Relaxed structures from a DFT study of these cases:
- Al on Ga's site near the interface of amorphous Al2O3 on amorphous InGa3Zn2O8
- Al on Ga's site with added H near the interface of amorphous Al2O3 on amorphous InGa3Zn2O8

They can include metastable forms and reference structures, such as a clean host or a free molecule. Learned potentials proposed many of the starting structures, and made any amorphous part.

A periodic cell (Al52Ga30HIn10O158Zn20, charge +2, net moment 1 μB), relaxed in r2SCAN:
271
Lattice="11 0 0 0 11 0 0 0 25.3497" pbc="T T T"
Ga 8.368 3.876 0.215
O 7.856 9.377 0.234
O 0.273 9.906 0.276
In 2.508 3.912 0.453
Zn 7.553 0.339 0.712
Zn 3.593 0.679 0.678
O 5.609 7.195 0.778
Ga 9.577 9.091 0.926
Ga 5.539 5.238 0.993
Ga 3.426 7.341 1.038
O 5.769 3.202 1.224
O 8.947 5.434 1.157
O 3.679 5.471 1.196
In 10.973 6.181 1.249
O 1.505 7.731 1.224
O 8.978 2.794 1.606
O 2.986 2.284 1.681
Zn 10.923 2.868 1.678
O 3.285 10.083 1.706
O 0.361 0.984 1.756
Zn 1.425 9.731 1.899
O 8.967 10.561 2.126
O 6.249 0.355 2.17
O 0.801 4.452 2.313
O 9.836 7.784 2.314
Ga 6.017 2.094 2.627
O 5.993 5.518 2.846
Zn 8.279 6.384 2.758
O 3.92 7.82 2.834
Ga 10.269 0.389 3.14
O 7.263 7.988 3.178
Zn 8.687 3.654 3.266
Ga 5.615 7.293 3.393
Ga 3.842 9.86 3.426
In 7.262 10.019 3.441
Ga 2.815 2 3.458
O 0.344 9.825 3.591
O 4.636 2.521 3.889
Zn 4.763 4.547 3.92
O 0.917 6.696 3.864
Ga 10.683 8.056 3.935
O 7.259 2.441 3.957
O 2.834 0.322 4.118
Ga 1.266 4.8 4.074
O 9.997 1.853 4.281
O 8.719 5.217 4.297
Zn 2.737 7.143 4.322
O 5.389 9.781 4.394
O 1.759 2.951 4.58
O 3.116 5.238 4.698
O 8.641 10.68 4.906
O 2.892 8.905 5.079
Zn 1.55 10.353 5.107
Ga 8.293 1.52 5.219
O 5.259 7.303 5.268
Ga 5.493 2.411 5.586
O 10.024 7.978 5.621
O 5.897 4.24 5.652
Zn 10.729 2.889 5.84
O 0.525 4.692 5.829
Ga 4.524 8.902 5.99
O 6.673 1.127 6.173
In 7.811 4.966 6.196
H 6.895 8.479 6.328
Zn 4.798 5.854 6.398
O 8.783 2.841 6.518
In 2.44 3.863 6.539
Zn 10.732 6.311 6.58
In 9.294 9.651 6.621
O 4.034 2.431 6.738
O 0.484 10.297 6.671
O 4.669 10.449 7.021
O 7.199 9.002 7.093
O 0.971 2.426 7.429
O 9.163 5.75 7.475
O 1.302 7.053 7.492
Ga 6.442 10.803 7.552
O 3.631 5.11 7.747
O 6.286 6.025 7.672
Zn 1.513 0.558 7.788
Ga 0.85 8.742 7.79
O 4.183 8.09 7.871
O 8.548 0.114 8.075
Ga 4.448 1.961 8.455
In 8.023 2.264 8.479
O 10.114 8.948 8.523
O 6.128 1.267 8.748
Zn 2.867 6.707 8.706
Ga 3.896 9.852 8.685
O 2.021 9.652 8.803
O 3.202 0.746 8.93
Ga 5.433 4.828 8.949
In 6.107 7.745 8.9
O 7.121 4.032 9.122
Ga 0.359 2.742 9.184
Zn 8.762 5.16 9.251
O 5.694 9.799 9.45
O 9.645 3.232 9.504
O 0.201 0.845 9.627
O 4.481 3.327 9.676
Ga 9.555 10.873 9.743
O 1.611 3.964 9.784
Ga 9.507 7.92 9.937
O 4.843 6.289 10
O 7.789 7.318 9.998
O 10.08 6.242 10.337
Zn 1.895 0.085 10.368
O 8.246 1.012 10.534
Zn 6.34 0.321 10.582
O 2.092 6.977 10.59
Ga 3.058 3.364 10.821
O 9.781 9.476 11.011
In 0.767 5.429 11.145
O 3.047 9.808 11.234
O 2.418 1.764 11.503
In 9.152 2.589 11.65
Zn 7.871 6.306 11.763
Ga 4.451 6.354 11.81
Ga 2.222 8.318 11.882
O 5.318 1.037 12.049
O 0.004 3.538 11.965
O 3.499 4.686 12.052
O 8.245 4.463 12.15
O 6.1 6.919 12.404
Zn 3.686 0.161 12.499
O 10.303 1.099 12.832
Ga 1.081 1.572 12.818
Ga 9.868 9.11 12.857
O 3.504 7.492 12.974
O 8.531 7.824 12.987
O 0.664 8.356 12.988
O 0.633 5.661 13.266
Ga 6.187 1.879 13.4
O 1.984 0.062 13.466
Ga 6.769 8.249 13.545
O 8.034 2.126 13.613
O 5.989 3.692 13.645
Al 0.07 4.069 13.678
Zn 4.107 4.135 13.77
Al 7.835 4.088 13.831
O 6.599 10.048 13.761
O 1.305 2.872 14.072
Al 0.736 7.073 14.259
O 9.735 10.036 14.437
Ga 9.46 0.956 14.588
O 9.568 4.044 14.598
O 7.521 5.603 14.793
Al 3.77 7.515 14.825
O 4.234 5.717 15.005
O 5.535 1.369 15.104
O 5.805 7.625 15.087
O 3.408 9.327 15.064
Al 2.034 10.483 15.113
O 2.118 6.802 15.263
O 10.377 7.292 15.327
Al 6.511 10.857 15.299
O 3.319 3.441 15.503
Al 5.904 5.8 15.62
Al 8.817 6.495 15.705
Al 1.482 2.517 15.842
O 8.098 0.388 15.909
O 10.573 1.914 15.895
Al 2.587 5.141 15.878
Al 9.988 9.005 15.935
O 2.329 0.961 16.018
O 0.723 9.661 16.03
O 0.888 4.293 16.14
O 8.312 8.215 16.079
Al 4.833 2.71 16.152
Al 9.889 3.588 16.394
O 5.868 4.134 16.471
O 5.797 9.822 16.51
Al 6.644 8.226 16.73
Al 4.124 9.398 16.702
O 8.176 2.892 16.948
O 9.068 5.21 16.94
O 4.11 7.681 16.97
O 6.743 6.384 17.183
Al 7.389 4.439 17.355
Al 8.064 1.23 17.474
O 4.4 1.953 17.641
O 2.713 5.336 17.623
O 2.974 10.209 17.644
O 1.632 2.523 17.797
Al 1.224 9.637 17.756
Al 2.779 1.036 17.905
Al 2.973 7.013 18.126
O 10.267 9.108 18.092
O 10.399 3.471 18.227
Al 1.263 4.341 18.209
O 1.487 7.967 18.239
O 6.636 0.641 18.336
O 9.455 0.816 18.493
O 6.962 8.557 18.458
O 0.982 0.195 18.603
Al 0.019 1.805 18.556
O 0.218 5.732 18.657
Al 7.345 6.849 18.933
Al 10.831 7.442 18.878
Al 9.549 5.036 18.986
O 7.609 4.792 19.085
O 9.102 6.873 19.14
Al 5.227 1.586 19.191
Al 9.545 10.244 19.345
Al 6.483 10.083 19.365
O 3.492 0.969 19.657
O 3.585 6.84 19.748
O 4.842 9.364 19.676
O 1.971 4.226 20.001
O 6.035 2.934 20.132
O 6.061 6.456 20.095
O 8.051 10.089 20.247
O 0.543 1.883 20.28
Al 1.086 0.141 20.482
Al 6.218 4.718 20.522
O 5.78 0.479 20.622
O 2.25 9.768 20.61
O 9.829 4.641 20.721
Al 3.03 5.481 20.681
O 0.277 7.508 20.688
Al 5.009 7.842 20.658
Al 3.933 10.539 20.674
O 10.565 10.238 20.764
Al 1.428 3.035 21.21
O 4.415 4.629 21.381
Al 6.612 1.829 21.489
Al 0.069 5.716 21.573
Al 1.889 8.259 21.586
O 1.804 6.334 21.712
O 6.337 8.56 21.668
O 3.69 8.151 21.928
Al 7.688 9.562 21.91
O 8.3 2.315 21.973
O 7.232 4.874 22.044
Al 8.858 4.122 22.142
O 2.78 2.434 22.238
O 1.091 0.385 22.282
O 0.614 4.054 22.392
O 4.011 10.925 22.499
Al 10.709 10.177 22.609
Al 4.192 3.419 22.672
O 9.188 9.056 22.729
O 9.876 6.068 22.789
O 7.171 0.085 22.873
O 5.689 2.49 22.851
Al 2.568 0.82 23.047
O 0.917 8.829 23.049
Al 8.497 1.325 23.468
Al 6.646 5.764 23.475
O 5.063 6.356 23.495
Al 4.301 7.89 23.532
Al 9.311 7.481 23.58
Al 5.452 10.79 23.563
O 10.016 0.474 23.872
O 9.332 3.764 23.905
Al 0.099 3.985 24.058
O 7.645 7.109 24.075
O 5.442 9.136 24.194
O 4.08 3.504 24.434
O 2.151 0.56 24.702
O 2.947 7.99 24.658
Al 5.742 2.622 24.777
O 6.695 4.569 24.846
Al 1.128 8.39 24.809
O 5.171 0.883 24.913
O 7.579 1.933 24.867
O 0.972 5.185 24.994
O 10.342 7.711 25.006
O 0.548 2.607 25.072
Al 6.646 8.194 25.105
Al 0.442 0.762 25.227

A periodic cell (Al52Ga30HIn10O158Zn20, charge +2, net moment 1 μB), relaxed in r2SCAN:
271
Lattice="11 0 0 0 11 0 0 0 25.3497" pbc="T T T"
O 7.838 9.392 0.215
Ga 8.304 3.94 0.296
O 0.257 9.924 0.287
In 2.498 3.922 0.416
O 5.556 7.189 0.635
Zn 7.509 0.337 0.672
Zn 3.579 0.704 0.701
Ga 9.554 9.118 0.937
Ga 5.516 5.261 0.969
Ga 3.403 7.351 1.018
O 8.896 5.517 1.147
O 5.792 3.246 1.203
O 3.654 5.479 1.173
O 1.486 7.744 1.211
In 10.947 6.216 1.263
O 2.967 2.326 1.674
O 8.973 2.876 1.654
Zn 10.921 2.896 1.722
O 3.253 10.114 1.716
O 0.336 1.013 1.782
Zn 1.402 9.719 1.917
O 8.946 10.585 2.12
O 6.243 0.399 2.174
O 9.826 7.819 2.337
O 0.733 4.51 2.354
Ga 6.02 2.141 2.619
O 5.98 5.563 2.802
Zn 8.257 6.431 2.791
O 3.911 7.836 2.776
O 7.213 8.04 3.077
Ga 10.236 0.406 3.163
Zn 8.689 3.723 3.328
Ga 5.59 7.331 3.379
Ga 3.816 9.903 3.436
Ga 2.788 2.062 3.456
In 7.246 10.055 3.456
O 0.326 9.858 3.602
O 4.614 2.594 3.85
O 7.246 2.513 3.949
Zn 4.72 4.624 3.88
O 0.89 6.754 3.917
Ga 10.653 8.11 3.979
O 2.838 0.39 4.114
Ga 1.213 4.853 4.106
O 9.975 1.902 4.282
Zn 2.744 7.176 4.299
O 8.686 5.295 4.361
O 5.377 9.795 4.386
O 1.716 2.986 4.592
O 3.064 5.254 4.69
O 8.624 10.73 4.907
O 2.895 8.955 5.011
Zn 1.563 10.411 5.101
Ga 8.278 1.573 5.209
O 5.11 7.264 5.188
Ga 5.449 2.51 5.548
O 5.854 4.316 5.612
O 9.971 8.03 5.664
Zn 10.693 2.9 5.867
O 0.46 4.719 5.856
Ga 4.547 8.897 5.96
O 6.615 1.206 6.098
In 7.759 5.006 6.261
Zn 4.716 5.869 6.389
O 8.728 2.921 6.513
In 2.402 3.879 6.541
Zn 10.662 6.342 6.58
O 0.502 10.345 6.648
O 4.023 2.473 6.738
In 9.063 9.616 6.682
O 4.47 10.483 6.985
O 7.01 9.212 7.14
Ga 6.251 10.857 7.322
O 0.941 2.461 7.448
O 1.222 7.078 7.496
O 9.09 5.87 7.601
O 6.239 6.049 7.631
Ga 0.824 8.8 7.707
Zn 1.505 0.585 7.757
O 3.573 5.129 7.762
O 4.08 8.088 7.776
O 8.85 0.29 8.024
Ga 4.431 1.95 8.447
In 8.014 2.202 8.482
H 8.258 6.971 8.528
O 10.138 8.991 8.545
O 6.102 1.166 8.69
Zn 2.769 6.712 8.704
In 6.008 7.881 8.711
Ga 3.804 9.845 8.68
O 1.966 9.624 8.839
O 3.137 0.78 8.915
Ga 5.415 4.859 8.919
O 7.107 4.011 9.007
Ga 0.381 2.723 9.223
Zn 8.81 4.986 9.322
O 7.946 7.448 9.369
O 9.655 3.202 9.553
O 4.495 3.332 9.649
O 5.434 9.707 9.634
O 0.237 0.88 9.726
Ga 9.615 10.886 9.705
O 1.589 3.973 9.85
O 4.862 6.34 9.956
Ga 9.637 7.959 9.988
Zn 1.891 0.053 10.378
Zn 6.309 0.23 10.538
O 8.228 0.958 10.522
O 9.857 6.24 10.596
O 1.902 6.952 10.564
Ga 3.087 3.366 10.827
O 9.805 9.49 11.041
In 0.677 5.365 11.229
O 2.987 9.77 11.264
O 2.468 1.755 11.501
In 9.192 2.474 11.706
Ga 4.62 6.327 11.781
Ga 2.23 8.242 11.866
O 5.33 0.988 12.036
O 3.616 4.681 12.033
Zn 8.162 6.209 12.008
O 0.004 3.486 12.091
O 8.224 4.328 12.156
O 6.298 6.914 12.29
Zn 3.691 0.124 12.478
O 10.327 0.972 12.837
Ga 1.093 1.522 12.774
O 3.605 7.451 12.896
Ga 9.958 9.159 12.893
O 8.621 7.849 12.996
O 0.701 8.326 13.026
O 0.608 5.634 13.316
Ga 6.2 1.797 13.398
O 2 0.024 13.465
Ga 6.83 8.238 13.523
O 8.05 2.024 13.634
O 6.017 3.613 13.681
Zn 4.132 4.07 13.758
O 6.646 10.026 13.761
Al 0.178 4.026 13.881
Al 7.853 3.985 13.859
O 1.4 2.747 14.047
Al 0.733 7.053 14.303
O 9.772 10 14.504
Ga 9.488 0.902 14.62
O 9.555 3.935 14.611
Al 3.806 7.47 14.745
O 7.558 5.572 14.755
O 4.259 5.673 14.974
O 5.813 7.582 15.032
O 5.55 1.316 15.117
O 3.423 9.265 15.052
Al 2.057 10.442 15.101
O 2.167 6.786 15.229
Al 6.535 10.816 15.309
O 10.391 7.255 15.391
O 3.351 3.4 15.507
Al 5.93 5.752 15.588
Al 8.812 6.474 15.742
Al 1.554 2.473 15.821
O 0.878 4.275 15.848
Al 2.592 5.107 15.837
O 8.115 0.341 15.931
O 10.607 1.863 15.922
O 2.376 0.903 16.041
Al 10.015 8.969 16.012
O 0.773 9.615 16.043
O 8.307 8.194 16.076
Al 4.859 2.664 16.159
Al 9.877 3.528 16.391
O 5.892 4.097 16.454
O 5.795 9.773 16.492
Al 6.633 8.183 16.714
Al 4.128 9.33 16.684
O 9.059 5.153 16.933
O 8.182 2.845 16.968
O 4.157 7.628 17.026
O 6.756 6.351 17.148
Al 7.389 4.391 17.364
Al 8.073 1.187 17.483
O 2.675 5.28 17.587
O 4.427 1.946 17.672
O 3.045 10.168 17.684
O 1.665 2.55 17.752
Al 1.278 9.614 17.765
Al 2.811 1.011 17.914
Al 2.962 6.949 18.125
O 10.281 9.106 18.081
O 10.443 3.461 18.19
O 1.514 7.949 18.244
O 6.637 0.602 18.318
Al 1.289 4.32 18.324
O 6.931 8.527 18.442
O 9.464 0.788 18.499
Al 0.036 1.778 18.502
O 1.024 0.195 18.564
O 0.232 5.734 18.561
Al 9.572 5.068 18.912
Al 7.338 6.819 18.915
Al 10.855 7.433 18.936
O 9.089 6.869 19.046
O 7.596 4.779 19.079
Al 5.248 1.569 19.232
Al 6.487 10.069 19.322
Al 9.548 10.214 19.349
O 3.503 0.934 19.674
O 3.539 6.753 19.773
O 4.898 9.286 19.79
O 1.948 4.22 20.063
O 6.068 6.436 20.111
O 0.562 1.88 20.224
O 6.096 2.874 20.178
O 8.032 10.017 20.238
Al 1.086 0.143 20.463
Al 6.252 4.666 20.528
O 5.791 0.429 20.599
O 9.882 4.747 20.644
O 2.217 9.745 20.593
O 0.253 7.511 20.674
Al 4.897 7.702 20.654
Al 3.9 10.497 20.707
Al 2.997 5.451 20.819
O 10.531 10.318 20.775
Al 1.361 3.013 21.245
O 4.451 4.587 21.369
Al 0.111 5.847 21.524
Al 1.789 8.165 21.542
Al 6.693 1.731 21.563
O 6.317 8.583 21.654
O 1.862 6.231 21.919
O 3.643 8.182 21.899
Al 7.716 9.681 21.946
O 8.375 2.381 21.966
O 7.298 4.888 22.025
Al 8.981 4.229 22.096
O 1.094 0.418 22.262
O 2.75 2.467 22.265
O 0.425 3.939 22.392
O 3.986 10.95 22.504
Al 10.711 10.229 22.61
Al 4.212 3.39 22.654
O 7.085 0.146 22.789
O 9.856 6.001 22.805
O 9.178 9.104 22.755
O 5.702 2.465 22.861
O 0.881 8.845 23.046
Al 2.551 0.844 23.056
O 5.128 6.466 23.268
Al 6.674 5.782 23.423
Al 4.255 7.93 23.505
Al 5.44 10.856 23.55
Al 8.772 1.776 23.597
Al 9.335 7.49 23.552
O 10.069 0.585 23.914
O 9.314 3.632 23.96
O 7.647 7.157 23.997
Al 0.09 3.994 24.085
O 5.463 9.16 24.097
O 4.1 3.538 24.416
O 2.147 0.576 24.711
O 2.934 8.019 24.65
Al 5.747 2.631 24.769
O 6.686 4.626 24.814
Al 1.105 8.413 24.8
O 5.163 0.897 24.938
O 7.568 1.972 24.896
O 0.94 5.212 25.002
O 10.324 7.724 25.002
O 0.584 2.643 25.118
Al 6.643 8.215 25.054
Al 0.453 0.785 25.27

A periodic cell (Al52Ga30HIn10O158Zn20, net moment 1 μB), relaxed in r2SCAN:
271
Lattice="11 0 0 0 11 0 0 0 25.3497" pbc="T T T"
Ga 8.347 3.881 0.226
O 7.852 9.368 0.216
O 0.266 9.891 0.278
In 2.504 3.896 0.425
Zn 7.553 0.321 0.717
Zn 3.589 0.67 0.677
O 5.614 7.185 0.764
Ga 9.566 9.079 0.922
Ga 5.532 5.224 0.962
Ga 3.396 7.325 1.012
O 5.77 3.18 1.205
O 8.911 5.441 1.174
O 3.671 5.46 1.156
In 10.941 6.171 1.225
O 1.481 7.708 1.206
O 8.983 2.799 1.599
O 2.96 2.283 1.669
Zn 10.931 2.853 1.69
O 3.275 10.097 1.725
O 0.348 0.966 1.761
Zn 1.422 9.709 1.901
O 8.967 10.536 2.132
O 6.267 0.342 2.187
O 0.755 4.469 2.33
O 9.844 7.776 2.318
Ga 6.028 2.087 2.619
O 5.986 5.484 2.808
Zn 8.274 6.388 2.784
O 3.892 7.808 2.78
O 7.238 7.984 3.124
Ga 10.264 0.367 3.158
Zn 8.716 3.663 3.261
Ga 5.594 7.271 3.297
Ga 2.79 1.99 3.449
Ga 3.826 9.85 3.451
In 7.272 10.002 3.488
O 0.358 9.821 3.604
O 4.62 2.505 3.857
O 7.271 2.471 3.933
Zn 4.741 4.546 3.9
Ga 10.678 8.072 3.946
O 0.916 6.708 3.974
O 2.83 0.326 4.13
Ga 1.246 4.787 4.082
O 9.993 1.87 4.259
O 8.721 5.22 4.325
Zn 2.788 7.119 4.349
O 5.394 9.77 4.402
O 1.721 2.923 4.58
O 3.076 5.182 4.679
O 8.673 10.695 4.919
O 2.929 8.907 5.049
O 5.108 7.213 5.133
Zn 1.576 10.329 5.142
Ga 8.296 1.538 5.197
Ga 5.432 2.396 5.565
O 5.839 4.211 5.624
O 9.983 7.987 5.624
Zn 10.757 2.827 5.839
O 0.499 4.661 5.844
Ga 4.599 8.844 5.972
O 6.651 1.13 6.103
In 7.773 4.872 6.174
Zn 4.833 5.859 6.398
Zn 10.869 6.377 6.428
O 8.758 2.889 6.502
In 2.45 3.854 6.546
O 4.006 2.377 6.745
In 9.189 9.633 6.707
O 0.551 10.259 6.727
O 4.551 10.424 7.013
O 7.155 9.159 7.245
O 0.964 2.432 7.448
Ga 6.331 10.788 7.382
O 9.209 5.831 7.484
O 1.395 7.024 7.459
O 6.401 6.018 7.58
H 8.768 6.686 7.597
O 3.705 5.069 7.749
Zn 1.527 0.569 7.77
O 4.247 8.028 7.79
Ga 0.877 8.703 7.811
O 8.927 0.268 8.117
O 10.117 8.717 8.446
Ga 4.455 1.888 8.457
In 8.059 2.206 8.499
O 6.146 1.142 8.699
Zn 2.944 6.69 8.695
Ga 3.88 9.76 8.703
In 6.213 7.81 8.792
O 3.164 0.699 8.91
Ga 5.477 4.812 8.903
O 2.043 9.487 8.944
O 7.174 4.018 9.026
Ga 0.4 2.738 9.225
Zn 8.803 5.111 9.427
O 9.679 3.249 9.536
O 4.551 3.27 9.662
O 5.516 9.674 9.656
O 0.271 0.888 9.764
O 1.666 3.944 9.819
O 4.939 6.282 9.927
O 7.879 7.17 9.911
Ga 9.601 10.974 9.85
Ga 9.577 7.891 9.989
O 10.233 6.226 10.33
Zn 1.927 0.036 10.383
Zn 6.301 0.239 10.579
O 8.209 1.04 10.586
O 2.325 6.905 10.698
Ga 3.132 3.318 10.822
O 9.809 9.48 11.002
In 0.869 5.383 11.223
O 3.047 9.819 11.33
O 2.475 1.742 11.525
In 9.178 2.614 11.693
Ga 4.322 6.422 11.692
Zn 7.739 6.33 11.761
Ga 2.22 8.343 11.943
O 5.321 1.061 12.049
O 3.518 4.679 12.03
O 0.024 3.539 12.071
O 8.211 4.496 12.116
O 5.998 6.989 12.349
Zn 3.686 0.198 12.54
O 10.287 1.053 12.817
Ga 1.066 1.548 12.772
O 8.461 7.87 12.938
Ga 9.842 9.116 12.869
O 3.475 7.497 13.033
O 0.626 8.336 12.987
O 0.719 5.652 13.316
Ga 6.192 1.895 13.396
O 1.961 0.047 13.489
Ga 6.692 8.281 13.512
O 8.039 2.143 13.619
O 6 3.709 13.656
Al 0.174 4.073 13.848
Al 7.841 4.117 13.815
Zn 4.122 4.173 13.758
O 6.558 10.075 13.766
O 1.374 2.78 14.045
Al 0.74 7.082 14.286
O 9.717 10.032 14.455
Ga 9.455 0.954 14.584
O 9.548 4.049 14.582
O 7.509 5.635 14.771
Al 3.759 7.528 14.85
O 4.213 5.726 15.025
O 5.527 1.392 15.109
O 5.784 7.637 15.088
O 3.406 9.335 15.108
Al 2.035 10.492 15.134
O 2.107 6.846 15.317
O 10.352 7.302 15.315
Al 6.484 10.872 15.308
O 3.319 3.453 15.509
Al 5.894 5.81 15.616
Al 8.793 6.513 15.713
Al 1.518 2.524 15.817
O 8.078 0.397 15.905
O 10.567 1.921 15.883
O 0.849 4.31 15.868
Al 2.554 5.153 15.861
O 2.339 0.965 16.045
Al 9.985 9.011 15.963
O 0.718 9.672 16.038
O 8.302 8.232 16.094
Al 4.823 2.723 16.162
Al 9.864 3.59 16.372
O 5.863 4.146 16.469
O 5.779 9.829 16.517
Al 6.631 8.237 16.732
Al 4.114 9.388 16.748
O 9.045 5.207 16.921
O 8.163 2.894 16.953
O 4.111 7.671 17.018
O 6.737 6.393 17.171
Al 7.378 4.443 17.358
Al 8.047 1.233 17.471
O 2.657 5.315 17.61
O 4.395 1.971 17.66
O 2.967 10.221 17.671
O 1.635 2.59 17.765
Al 1.216 9.647 17.77
Al 2.77 1.051 17.915
Al 2.939 6.992 18.146
O 10.268 9.141 18.095
O 10.412 3.496 18.19
O 1.483 7.981 18.236
O 6.621 0.64 18.33
Al 1.279 4.357 18.344
O 9.447 0.838 18.481
Al 0.011 1.826 18.526
O 6.93 8.563 18.461
O 0.985 0.237 18.576
O 0.211 5.756 18.587
Al 9.552 5.083 18.949
Al 7.334 6.859 18.927
Al 10.838 7.461 18.953
O 7.598 4.803 19.079
O 9.081 6.891 19.082
Al 5.224 1.584 19.21
Al 9.539 10.267 19.341
Al 6.464 10.088 19.379
O 3.484 0.969 19.671
O 4.814 9.373 19.658
O 3.54 6.816 19.778
O 6.051 2.935 20.13
O 1.967 4.26 20.071
O 6.045 6.462 20.087
O 0.556 1.917 20.243
O 8.045 10.095 20.229
Al 1.073 0.17 20.473
Al 6.231 4.722 20.523
O 5.798 0.485 20.622
Al 4.989 7.849 20.643
O 2.195 9.763 20.593
O 9.87 4.716 20.671
O 0.271 7.518 20.676
Al 3.872 10.502 20.673
Al 3.022 5.511 20.823
O 10.528 10.336 20.767
Al 1.387 3.045 21.247
O 4.451 4.62 21.393
Al 6.651 1.838 21.483
Al 0.121 5.846 21.533
Al 1.814 8.166 21.535
O 6.331 8.589 21.629
O 1.876 6.258 21.931
O 3.672 8.197 21.895
Al 7.69 9.578 21.893
O 8.332 2.351 21.975
O 7.266 4.892 22.031
Al 8.956 4.227 22.146
O 1.089 0.419 22.271
O 2.765 2.458 22.254
O 0.483 3.984 22.398
O 4 10.938 22.485
Al 10.709 10.186 22.588
Al 4.206 3.407 22.665
O 9.181 9.062 22.715
O 5.699 2.474 22.845
O 9.849 6.044 22.76
O 7.183 0.101 22.858
Al 2.563 0.83 23.047
O 0.9 8.84 23.04
Al 8.517 1.358 23.463
Al 6.642 5.765 23.452
O 5.067 6.387 23.466
Al 9.306 7.479 23.546
Al 4.272 7.906 23.499
Al 5.455 10.797 23.534
O 10.021 0.478 23.876
O 9.312 3.777 23.944
Al 0.078 3.96 24.074
O 7.642 7.11 24.051
O 5.437 9.139 24.165
O 4.09 3.492 24.426
O 2.146 0.548 24.699
O 2.938 8.008 24.65
Al 5.747 2.601 24.768
O 6.68 4.571 24.828
Al 1.113 8.388 24.786
O 5.162 0.869 24.902
O 7.575 1.919 24.869
O 0.956 5.163 24.997
O 10.326 7.697 24.986
O 0.55 2.59 25.085
Al 6.636 8.19 25.081
Al 0.435 0.746 25.232
